Relaxed structures: In0.375Ga0.625As0.8125Sb0.1875/Al0.5625Ga0.4375As0.25Sb0.75 on InP(001)

Each layer is strained to the substrate's lattice, and an alloy is one quasirandom cell.

A superlattice of the two layers (Al13As26Ga26In9Sb22), relaxed in r2SCAN:
96
Lattice="8.3226 0 0 0 8.3226 0 0 0 36.1674" pbc="T T T"
Ga 8.318 4.1 0.628
Ga 4.172 4.123 0.673
In 0.013 0.052 0.798
Ga 4.157 0.058 0.801
As 2.071 4.057 2.013
As 6.258 4.063 2.055
As 6.144 0.126 2.243
As 2.188 0.123 2.257
Ga 2.12 2.173 3.625
In 2.049 6.175 3.557
In 6.284 6.207 3.591
Ga 6.209 2.148 3.651
As 0.018 2.129 4.951
As 4.147 2.238 5.112
As 0.022 6.222 5.164
Sb 4.149 6.13 5.306
In 0.084 0.078 6.587
In 4.062 0.157 6.718
In 0.004 4.102 6.69
Ga 4.156 4.042 6.817
As 2.148 4.106 8.239
As 6.173 4.093 8.237
Sb 6.277 0.022 8.339
As 2.031 0.038 8.351
Ga 2.032 6.192 9.622
Ga 2.089 2.117 9.708
Ga 6.296 6.087 9.689
Ga 6.224 2.192 9.779
As 0.012 2.214 11.034
As 0.017 6.088 11.077
As 4.144 2.113 11.15
Sb 4.148 6.219 11.207
In 8.315 0.032 12.461
Ga 4.163 0.134 12.617
Ga 0.022 4.095 12.574
Ga 4.138 4.037 12.682
As 2.127 0.132 13.988
As 6.191 0.127 14.001
As 2.047 4.032 14.024
As 6.273 4.035 13.987
In 6.3 6.249 15.414
In 2.019 6.264 15.407
Ga 2.059 2.056 15.519
Ga 6.261 2.07 15.51
As 0 2.045 16.935
As 4.159 2.039 16.915
As 0.005 6.295 17.062
Sb 4.153 6.254 17.108
Al 0.015 4.147 18.268
Al 0.002 0.037 18.438
Al 4.148 3.99 18.399
Ga 4.159 0.123 18.519
As 6.266 0.041 19.865
As 2.059 0.052 19.881
Sb 2.046 4.13 19.946
Sb 6.279 4.137 19.888
Ga 6.248 6.35 21.317
Ga 2.053 1.961 21.43
Al 6.272 1.973 21.371
Ga 2.077 6.378 21.356
Sb 4.181 6.304 22.923
Sb 4.178 2.034 22.952
Sb 8.304 2.023 23.003
Sb 8.304 6.307 22.954
Al 0 4.162 24.503
Ga 4.158 4.175 24.452
Ga 4.239 0.001 24.585
Al 8.206 0.006 24.651
Sb 2.097 0.02 26.088
As 6.203 0.033 26.084
Sb 2.109 4.141 26.093
Sb 6.211 4.147 26.082
Al 6.233 6.372 27.518
Al 6.142 1.967 27.629
Ga 2.088 6.26 27.62
Al 2.2 2.056 27.737
Sb 4.182 6.284 29.149
As 4.199 1.994 29.18
Sb 8.304 2.023 29.181
Sb 8.302 6.307 29.151
Al 4.193 4.05 30.531
Al 8.299 4.178 30.666
Ga 4.159 0.045 30.762
Al 0.011 8.315 30.868
As 2.113 0.007 32.217
Sb 2.134 4.167 32.157
Sb 6.194 4.173 32.209
As 6.22 8.312 32.201
Al 6.215 1.969 33.644
Ga 2.122 2.008 33.654
Ga 2.136 6.329 33.691
Ga 6.196 6.344 33.709
Sb 0.007 2.095 35.15
Sb 0.007 6.217 35.234
Sb 4.168 2.036 35.274
Sb 4.162 6.301 35.366
